Relaxed crystal structures

YFeCo4 (F-43m), relaxed in r2SCAN:
{"group": "F-43m", "cell": {"a": 6.883}, "sites": [["Y", "4a", 0, 0, 0], ["Fe", "4c", 0.25, 0.25, 0.25], ["Co", "16e", 0.6242, 0.6242, 0.6242]]}
